Relaxed surfaces of Cs2Cd6Te7 (P42nm)

Miller indices refer to the conventional cell with roughly a = 15.4 Å, c = 4.6 Å. A slab's termination, or an adsorbate's site, needn't be the most stable one. Unless it was free, the lattice is the bulk crystal's, which may come from another functional.

A (301) slab (36 Cd, 12 Cs and 42 Te atoms), relaxed in r2SCAN+rVV10 with the first 38 atoms held:
90
Lattice="15.8416 0 0 0 20.8572 0 0 0 27.9552" pbc="T T F"
Te 2.898 6.936 11.96
Te 5.023 17.364 11.96
Cd 13.58 2.601 12.225
Cd 10.183 13.03 12.225
Te 2.809 2.283 12.477
Te 5.112 12.712 12.477
Te 7.921 0.992 12.742
Te 0 11.421 12.742
Cs 13.558 8.51 12.854
Cd 1.732 9.272 12.895
Cs 10.205 18.938 12.854
Cd 6.189 19.701 12.895
Cd 9.479 8.658 12.993
Cd 14.283 19.086 12.993
Te 14.689 5.012 13.118
Te 9.073 15.44 13.118
Cs 5.637 4.492 13.318
Te 6.768 8.232 13.337
Cs 2.284 14.921 13.318
Te 1.153 18.661 13.337
Cd 1.558 4.607 13.485
Cd 6.363 15.035 13.485
Te 13.033 0.532 13.977
Te 10.729 10.961 13.977
Cd 9.652 4.416 14.078
Cd 14.11 14.844 14.078
Cd 2.262 0.234 14.253
Cd 5.659 10.663 14.253
Te 10.819 6.792 15.06
Te 12.944 17.221 15.06
Te 2.898 9.877 15.395
Te 5.023 20.306 15.395
Cd 13.58 5.543 15.66
Cd 10.183 15.972 15.66
Te 2.809 5.225 15.912
Te 5.112 15.653 15.912
Te 7.921 3.934 16.177
Te 0 14.363 16.177
Te 13.531 10.112 8.722
Te 10.232 20.54 8.722
Te 5.477 9.642 8.856
Te 2.444 20.07 8.856
Cs 13.848 5.942 9.419
Cs 9.914 16.371 9.419
Cs 5.554 1.302 9.545
Cd 10.892 10.352 9.45
Cs 2.367 11.73 9.545
Cd 12.87 20.78 9.45
Te 14.594 2.042 9.689
Te 6.333 5.113 9.736
Te 9.169 12.47 9.689
Te 1.588 15.542 9.736
Cd 8.804 5.738 10.429
Cd 14.959 16.167 10.429
Cd 1.244 0.955 10.515
Cd 6.677 11.383 10.515
Te 10.623 7.786 10.592
Te 13.14 18.214 10.592
Cd 9.697 1.408 10.707
Cd 5.459 7.649 10.742
Cd 14.066 11.837 10.707
Cd 2.462 18.078 10.742
Te 10.784 3.814 11.601
Te 12.978 14.242 11.601
Cd 14.372 2.024 15.935
Cd 9.391 12.452 15.935
Cd 1.342 7.553 16.138
Cd 6.579 17.982 16.138
Cd 6.183 1.722 16.442
Cd 1.738 12.151 16.442
Cs 10.326 0.967 16.597
Te 14.606 7.952 16.639
Cs 13.437 11.395 16.597
Te 9.156 18.38 16.639
Te 0.977 0.961 16.744
Te 6.944 11.39 16.744
Cs 6.282 7.591 17.05
Cs 1.639 18.019 17.05
Cd 2.754 2.953 17.436
Cd 5.166 13.381 17.436
Cd 10.421 5.319 17.512
Cd 13.342 15.748 17.512
Te 12.86 3.683 17.624
Te 10.902 14.111 17.624
Te 5.049 2.345 18.989
Te 2.872 12.774 18.989
Cd 7.031 4.225 19.119
Cd 0.89 14.654 19.119
Te 8.942 5.962 19.768
Te 14.82 16.39 19.768
